Relaxed structures: Fm-3m CdF2(110) on Ia-3 Pr2O3(110)

4 cells of CdF2(110) on 1 of Pr2O3(110), with [1-11] along [1-1-1]; the film is strained by +4.3% and +4.3% in the plane and −4.4% along its normal. The learned potential PET-MAD placed the film on the substrate, for up to three pairs of terminations. DFT then relaxed up to 6 Å on each side of the interface, with the rest of the substrate held and the rest of the film rigid, and the same atoms of each slab alone.

The interface (40 Cd, 80 F, 60 O and 40 Pr atoms), relaxed in r2SCAN+rVV10:
220
Lattice="9.7133 0 0 -3.2378 9.1578 0 0 0 50.4" pbc="T T F"
Pr 1.831 5.555 6.939
O 5.508 0.887 7.015
O 5.801 8.458 7.039
O 4.161 5.484 7.114
Pr 4.645 3.156 7.173
O -0.451 5.91 7.234
Pr -1.797 7.779 7.164
O 2.131 3.393 7.34
Pr 7.79 1.261 7.358
O 6.869 3.48 7.445
O -0.818 9.1 8.711
Pr 4.704 6.978 8.766
O 2.193 6.778 8.857
O -0.578 2.375 9.006
Pr -1.568 4.563 9.002
O 7.086 6.776 9.089
Pr 1.596 9.155 9.069
O 7.221 0.102 9.343
Pr 1.749 2.193 9.323
O 4.24 2.357 9.318
O 7.031 3.436 10.936
O 4.31 5.918 10.928
Pr -1.449 7.882 10.898
O -0.545 5.603 11.039
Pr 8.248 1.405 11.096
Pr 1.805 5.985 11.109
O 2.204 3.648 11.187
O 0.865 8.288 11.246
O 0.867 0.888 11.255
Pr 4.689 3.571 11.317
O 4.124 9.149 12.799
Pr 7.9 4.716 12.877
O -2.462 7.107 12.897
O 4.013 1.982 13.017
Pr 1.619 2.289 13.115
Pr 4.857 6.868 13.115
O -0.775 2.597 13.213
O 2.462 6.63 13.332
O 5.59 4.588 13.43
Pr 1.813 9.021 13.352
Pr 8.288 1.008 14.86
O 2.352 3.703 14.932
O -0.886 5.446 14.948
O 1.046 0.933 15.03
Pr 4.663 3.16 15.097
Pr -1.813 7.739 15.097
O 5.43 7.848 15.247
O 0.531 8.165 15.165
O 5.945 1.162 15.263
Pr 1.425 5.861 15.335
Pr 1.425 2.427 16.842
O 5.7 4.51 16.765
O 8.667 2.242 16.863
O 2.707 7.003 16.982
Pr 4.857 0 17.08
Pr -1.619 4.579 17.08
O 3.769 2.155 17.178
Pr 5.051 6.731 17.318
O -2.192 6.916 17.297
O 0.775 4.648 17.396
Pr 5.051 3.297 18.825
O 1.046 1.309 18.913
O 0.531 7.996 18.897
O 5.945 0.993 18.995
Pr 8.288 1.419 19.063
Pr 1.813 5.998 19.063
O 5.43 8.225 19.131
O 7.361 3.712 19.213
O 4.124 5.455 19.229
Pr -1.813 8.15 19.301
O 0.883 4.58 20.729
Pr 4.645 0.141 20.82
O 4.001 2.533 20.823
Pr 1.607 2.291 21.027
O 7.261 6.559 20.961
Pr 4.866 6.857 21.067
O 2.469 7.19 21.151
O 8.931 2.042 21.253
Pr -1.419 4.436 21.268
O 2.338 0.009 21.395
Pr 1.831 5.611 22.811
O 5.484 0.85 22.933
O 5.598 8.241 22.911
Pr 4.624 3.175 23.031
O 4.273 5.519 22.98
O 6.981 3.57 23.078
Pr -1.808 7.715 23.087
Pr 7.841 1.244 23.243
O 2.138 3.266 23.158
O -0.527 5.696 23.21
O -0.88 9.079 24.812
O -0.621 2.349 24.909
Pr 8.086 4.529 24.929
O 2.184 6.785 24.851
Pr 4.701 7.029 24.867
Pr 4.82 0.02 25.11
Pr 1.722 2.105 25.143
O 7.02 6.609 25.094
O 7.175 0.033 25.168
O 4.149 2.382 25.181
F 4.163 5.532 26.747
Cd 1.707 5.832 26.742
Cd -1.764 7.861 26.741
Cd 8.065 1.08 26.806
F 7.015 3.494 26.832
F -0.486 5.363 26.843
F 2.112 3.583 26.95
F 0.629 7.944 27.011
F 0.759 0.99 27.064
Cd 4.698 3.262 27.056
F 5.548 7.963 27.059
F 5.569 1.034 27.179
F 7.239 6.549 28.576
F 8.602 2.085 28.669
F 2.329 6.559 28.708
F 3.736 2.117 28.768
F 5.486 4.399 28.82
Cd 7.986 4.399 28.776
Cd 4.768 6.689 28.762
F -0.98 8.946 28.809
Cd 1.429 2.14 28.873
F 3.803 8.816 28.921
Cd 1.454 8.976 28.862
F 0.528 4.207 29.002
Cd -1.781 7.781 30.546
Cd 7.903 0.938 30.567
F 0.578 0.969 30.582
F 5.482 1.032 30.612
Cd 4.685 3.249 30.612
F 7.134 3.236 30.573
Cd 1.465 5.506 30.584
F -0.991 5.604 30.619
F 3.892 5.553 30.584
F 0.688 7.769 30.588
F 5.612 7.796 30.564
F 2.342 3.274 30.665
Cd 1.445 2.075 32.395
F 3.863 2.064 32.396
F 8.739 2.09 32.396
F 0.626 4.353 32.396
F 5.501 4.379 32.396
Cd 7.921 4.365 32.395
F 7.101 6.643 32.396
F 2.263 6.669 32.396
Cd 4.683 6.654 32.395
Cd 1.445 8.944 32.395
F 3.863 8.932 32.396
F -0.975 8.958 32.396
F 0.626 0.919 34.214
F 5.501 0.945 34.214
Cd 7.921 0.931 34.213
F 2.263 3.235 34.214
Cd 4.683 3.22 34.213
F 7.101 3.209 34.214
F -0.974 5.524 34.214
Cd 1.445 5.51 34.213
F 3.864 5.498 34.214
Cd -1.793 7.799 34.213
F 0.626 7.787 34.214
F 5.501 7.813 34.214
Cd 1.445 2.075 36.031
F 3.863 2.064 36.032
F 8.739 2.09 36.032
F 0.626 4.353 36.032
F 5.501 4.379 36.032
Cd 7.921 4.365 36.031
F 7.101 6.643 36.032
F 2.263 6.669 36.032
Cd 4.683 6.654 36.031
Cd 1.445 8.944 36.031
F 3.863 8.932 36.032
F -0.975 8.958 36.032
Cd 7.921 0.931 37.849
Cd 4.683 3.22 37.849
Cd 1.445 5.51 37.849
Cd -1.793 7.799 37.849
F 0.626 0.919 37.85
F 5.501 0.945 37.85
F 2.263 3.235 37.85
F 7.101 3.209 37.85
F -0.974 5.524 37.85
F 3.864 5.498 37.85
F 0.626 7.787 37.85
F 5.501 7.813 37.85
Cd 1.442 2.077 39.627
Cd 7.918 4.366 39.627
Cd 4.68 6.656 39.627
Cd 1.442 8.945 39.627
F 3.86 2.065 39.666
F 8.738 2.09 39.662
F 0.622 4.354 39.666
F 5.5 4.379 39.662
F 7.098 6.644 39.666
F 2.262 6.668 39.662
F 3.86 8.933 39.666
F -0.976 8.958 39.662
F 0.602 0.885 41.421
F 5.52 0.98 41.419
F 7.077 3.174 41.421
F 2.282 3.27 41.419
F 3.84 5.463 41.421
F -0.956 5.559 41.419
F 0.602 7.753 41.421
F 5.52 7.849 41.419
Cd 7.917 0.932 41.57
Cd 4.679 3.221 41.57
Cd 1.441 5.511 41.57
Cd -1.796 7.8 41.57
Cd 1.442 2.078 43.1
Cd 7.917 4.368 43.1
Cd 4.679 6.657 43.1
Cd 1.442 8.947 43.1
F 3.79 1.978 43.292
F 8.802 2.17 43.296
F 0.552 4.268 43.292
F 5.565 4.459 43.296
F 7.028 6.557 43.292
F 2.327 6.749 43.296
F 3.79 8.847 43.292
F -0.911 9.038 43.296

The strained slab of Fm-3m CdF2(110) alone (40 Cd and 80 F atoms), relaxed in r2SCAN+rVV10:
120
Lattice="9.7133 0 0 -3.2378 9.1578 0 0 0 30.24" pbc="T T F"
F 2.602 2.965 6.937
F 3.409 5.639 6.939
F 0.478 0.796 6.978
F 5.608 0.813 6.996
F 7.007 2.993 6.966
F -0.998 5.612 6.967
F 0.403 7.792 6.995
F 5.531 7.809 6.975
Cd 4.739 2.893 7.148
Cd 1.271 5.712 7.148
Cd 7.916 0.826 7.187
Cd -1.906 7.779 7.187
Cd 1.442 2.038 8.679
F 0.624 4.258 8.688
F 5.387 4.347 8.688
Cd 7.862 4.304 8.684
Cd 4.57 6.57 8.679
Cd 1.387 8.882 8.804
F 8.717 2.093 8.854
F 7.004 6.514 8.855
F 3.83 8.81 8.87
F -1.057 8.952 8.87
F 3.862 1.881 8.958
F 2.149 6.725 8.956
F 0.563 0.876 10.606
F 5.512 0.875 10.646
Cd 7.89 0.863 10.644
F 2.193 3.192 10.58
Cd 4.638 3.187 10.636
F 7.01 3.198 10.561
F -0.996 5.412 10.56
Cd 1.377 5.423 10.636
F 3.822 5.42 10.58
Cd -1.875 7.746 10.644
F 0.503 7.735 10.647
F 5.455 7.737 10.608
Cd 1.39 2.015 12.417
F 3.808 2.003 12.418
F 8.684 2.029 12.418
F 0.571 4.293 12.418
F 5.446 4.319 12.418
Cd 7.866 4.304 12.417
F 2.208 6.608 12.418
Cd 4.628 6.594 12.417
F 7.046 6.582 12.418
F -1.029 8.898 12.418
Cd 1.39 8.883 12.417
F 3.808 8.871 12.418
F 0.571 0.858 14.236
F 5.446 0.884 14.237
Cd 7.866 0.87 14.235
F 7.046 3.148 14.236
F 2.208 3.174 14.237
Cd 4.628 3.16 14.235
Cd 1.39 5.449 14.235
F 3.809 5.437 14.236
F -1.03 5.463 14.237
Cd -1.848 7.738 14.235
F 0.571 7.727 14.236
F 5.446 7.753 14.237
Cd 1.39 2.015 16.053
F 3.808 2.003 16.054
F 8.684 2.029 16.055
F 0.571 4.293 16.054
F 5.446 4.319 16.055
Cd 7.866 4.304 16.053
F 2.208 6.608 16.055
Cd 4.628 6.594 16.053
F 7.046 6.582 16.054
F -1.029 8.898 16.055
Cd 1.39 8.883 16.053
F 3.808 8.871 16.054
F 0.571 0.858 17.873
F 5.446 0.884 17.873
Cd 7.866 0.87 17.872
F 7.046 3.148 17.873
F 2.208 3.174 17.873
Cd 4.628 3.16 17.872
Cd 1.39 5.449 17.872
F 3.809 5.437 17.873
F -1.03 5.463 17.873
Cd -1.848 7.738 17.872
F 0.571 7.727 17.873
F 5.446 7.753 17.873
Cd 1.387 2.016 19.649
Cd 7.863 4.306 19.649
Cd 4.625 6.595 19.649
Cd 1.387 8.884 19.649
F 3.805 2.004 19.688
F 8.682 2.029 19.685
F 0.567 4.293 19.688
F 5.445 4.318 19.685
F 2.207 6.608 19.685
F 7.043 6.583 19.688
F -1.031 8.897 19.685
F 3.805 8.872 19.688
F 0.547 0.824 21.443
F 5.465 0.92 21.442
F 7.022 3.113 21.443
F 2.227 3.209 21.442
F 3.784 5.403 21.443
F -1.011 5.498 21.442
F 0.547 7.692 21.443
F 5.465 7.788 21.442
Cd 7.862 0.871 21.593
Cd 4.624 3.161 21.593
Cd 1.386 5.45 21.593
Cd -1.851 7.74 21.593
Cd 1.387 2.018 23.123
Cd 7.862 4.307 23.123
Cd 4.624 6.596 23.123
Cd 1.387 8.886 23.123
F 3.735 1.917 23.314
F 8.747 2.109 23.318
F 0.497 4.207 23.314
F 5.51 4.399 23.318
F 6.973 6.497 23.314
F 2.272 6.688 23.318
F 3.735 8.786 23.314
F -0.966 8.977 23.318

The interface (40 Cd, 80 F, 60 O and 40 Pr atoms), relaxed in r2SCAN+rVV10:
220
Lattice="9.7133 0 0 -3.2378 9.1578 0 0 0 50.4" pbc="T T F"
Pr 4.693 0.283 6.998
O 4.085 2.521 7.016
O 0.867 4.52 6.954
O 7.062 6.357 7.144
Pr 1.647 2.365 7.232
Pr 4.906 6.928 7.215
O 2.628 7.421 7.216
Pr -1.375 4.418 7.399
O -0.674 2.063 7.479
O 2.555 0.045 7.559
Pr 1.79 5.714 8.747
O 4.281 5.608 8.947
O 5.583 8.238 8.929
O 5.569 0.909 9.01
Pr 4.701 3.24 9.144
Pr -1.758 7.761 9.051
O 7.061 3.578 9.246
O -0.553 5.709 9.234
O 2.217 3.319 9.272
Pr 7.961 1.298 9.367
O -0.776 9.086 10.848
O 2.2 6.82 10.91
Pr 4.681 6.99 10.937
O -0.521 2.432 11.081
Pr -1.594 4.591 11.149
Pr 4.858 0.016 11.162
O 7.032 6.737 11.2
O 7.283 0.047 11.449
Pr 1.812 2.179 11.365
O 4.275 2.362 11.363
Pr -1.425 7.876 12.925
O 7.006 3.417 12.998
O 4.284 5.888 13.013
O -0.531 5.571 13.096
Pr 8.288 1.419 13.163
O 2.192 3.646 13.231
Pr 1.813 5.998 13.163
O 0.886 0.876 13.329
O 0.886 8.291 13.313
Pr 4.663 3.571 13.401
O 4.124 9.149 14.83
Pr 7.9 4.716 14.908
O -2.462 7.107 14.929
O 4.013 1.982 15.048
Pr 1.619 2.289 15.146
Pr 4.857 6.868 15.146
O -0.775 2.597 15.244
O 2.462 6.63 15.363
Pr 1.813 9.021 15.384
O 5.59 4.588 15.461
Pr 8.288 1.008 16.891
O 2.352 3.703 16.963
O -0.886 5.446 16.979
O 1.046 0.933 17.061
Pr 4.663 3.16 17.129
Pr -1.813 7.739 17.129
O 0.531 8.165 17.196
O 5.945 1.162 17.294
O 5.43 7.848 17.278
Pr 1.425 5.861 17.366
O 5.7 4.51 18.796
O 8.667 2.242 18.894
Pr 1.425 2.427 18.874
O 2.707 7.003 19.013
Pr 4.857 0 19.111
Pr -1.619 4.579 19.111
O 3.769 2.155 19.209
Pr 5.051 6.731 19.349
O -2.192 6.916 19.329
O 0.775 4.648 19.427
O 1.06 1.298 20.934
Pr 5.06 3.292 20.869
O 0.528 8.007 20.948
O 5.949 0.981 21.052
Pr 8.297 1.41 21.084
Pr 1.804 6.005 21.119
O 7.371 3.71 21.247
O 5.42 8.223 21.163
O 4.107 5.448 21.261
Pr -1.825 8.143 21.326
O 0.906 4.567 22.824
Pr 4.667 0.132 22.885
O 4.082 2.555 22.906
O 7.231 6.572 22.991
Pr 1.672 2.294 23.063
Pr 4.801 6.85 23.102
O 2.42 7.177 23.206
O 8.968 1.989 23.292
Pr -1.421 4.435 23.324
O 2.357 0.014 23.403
Pr 1.75 5.51 24.918
O 4.173 5.496 24.924
O 5.594 8.205 24.949
O 5.565 0.86 25.023
Pr -1.821 7.768 25.007
Pr 4.731 3.239 25.138
O 7.13 3.485 25.098
Pr 7.868 1.206 25.215
O 2.247 3.176 25.173
O -0.617 5.821 25.168
Cd 4.802 6.832 26.666
F 2.255 7.031 26.727
F -0.765 9.073 26.775
F -0.575 2.142 26.941
Cd -1.596 4.688 26.858
Cd 4.976 0.089 27.006
Cd 1.756 2.502 27.131
F 5.583 4.548 27.113
F 0.896 4.638 27.15
F 7.107 6.844 27.122
F 4.076 2.204 27.196
F 4.098 9.082 27.233
F 7.557 3.57 28.744
F 4.075 6.181 28.686
F 1.124 1.345 28.84
Cd 1.714 5.923 28.818
F -0.677 5.984 28.793
Cd -1.509 8.127 28.835
F 0.937 8.216 28.796
Cd 8.242 1.253 28.911
F 5.883 1.354 28.888
Cd 5.008 3.499 28.921
F 2.697 3.737 28.923
F 5.969 8.385 29.006
F 2.574 0.121 30.639
F -0.646 2.439 30.639
F 0.9 4.701 30.635
F 5.782 4.745 30.589
Cd -1.456 4.755 30.605
F 2.527 7.023 30.641
Cd 5.003 7.055 30.593
Cd 4.994 0.144 30.657
F 7.355 0.101 30.698
F 4.147 2.367 30.699
Cd 1.777 2.471 30.672
F -2.312 6.923 30.685
Cd 8.242 1.311 32.45
Cd 5.004 3.6 32.45
Cd 1.767 5.89 32.45
Cd -1.471 8.179 32.45
F 0.947 1.299 32.451
F 5.823 1.325 32.451
F 2.585 3.615 32.451
F 7.423 3.589 32.451
F -0.653 5.904 32.451
F 4.185 5.878 32.451
F 0.947 8.168 32.451
F 5.823 8.194 32.451
F 2.585 0.18 34.269
Cd 5.004 0.166 34.268
F 7.423 0.154 34.269
F 4.185 2.444 34.269
F -0.653 2.47 34.269
Cd 1.767 2.456 34.268
Cd -1.471 4.745 34.268
F 0.947 4.733 34.269
F 5.823 4.759 34.269
F -2.29 7.023 34.269
F 2.585 7.049 34.269
Cd 5.005 7.035 34.268
F 0.947 1.299 36.087
F 5.823 1.325 36.087
Cd 8.242 1.311 36.086
F 2.585 3.615 36.087
Cd 5.004 3.6 36.086
F 7.423 3.589 36.087
F -0.653 5.904 36.087
Cd 1.767 5.89 36.086
F 4.185 5.878 36.087
Cd -1.471 8.179 36.086
F 0.947 8.168 36.087
F 5.823 8.194 36.087
F 2.585 0.18 37.905
Cd 5.004 0.166 37.904
F 7.423 0.154 37.905
F 4.185 2.444 37.905
F -0.653 2.47 37.905
Cd 1.767 2.456 37.904
Cd -1.471 4.745 37.904
F 0.947 4.733 37.905
F 5.823 4.759 37.905
F -2.29 7.023 37.905
F 2.585 7.049 37.905
Cd 5.005 7.035 37.904
F 0.944 1.3 39.721
F 5.821 1.325 39.718
Cd 8.239 1.312 39.682
F 2.584 3.614 39.718
Cd 5.002 3.602 39.682
F 7.419 3.59 39.721
F -0.654 5.904 39.718
Cd 1.764 5.891 39.682
F 4.181 5.879 39.721
Cd -1.474 8.181 39.682
F 0.944 8.168 39.721
F 5.821 8.193 39.718
F 7.399 0.12 41.476
F 2.604 0.216 41.474
F 4.161 2.409 41.476
F -0.634 2.505 41.474
F 0.923 4.699 41.476
F 5.841 4.795 41.474
F -2.314 6.988 41.476
F 2.604 7.084 41.474
Cd 5.001 0.167 41.625
Cd 1.763 2.457 41.625
Cd -1.475 4.746 41.625
Cd 5.001 7.036 41.625
Cd 8.239 1.314 43.155
Cd 5.001 3.603 43.155
Cd 1.763 5.893 43.155
Cd -1.475 8.182 43.155
F 0.874 1.214 43.347
F 7.349 3.503 43.347
F 4.112 5.793 43.347
F 0.874 8.082 43.347
F 5.886 1.405 43.351
F 2.648 3.695 43.351
F -0.589 5.984 43.351
F 5.886 8.273 43.351
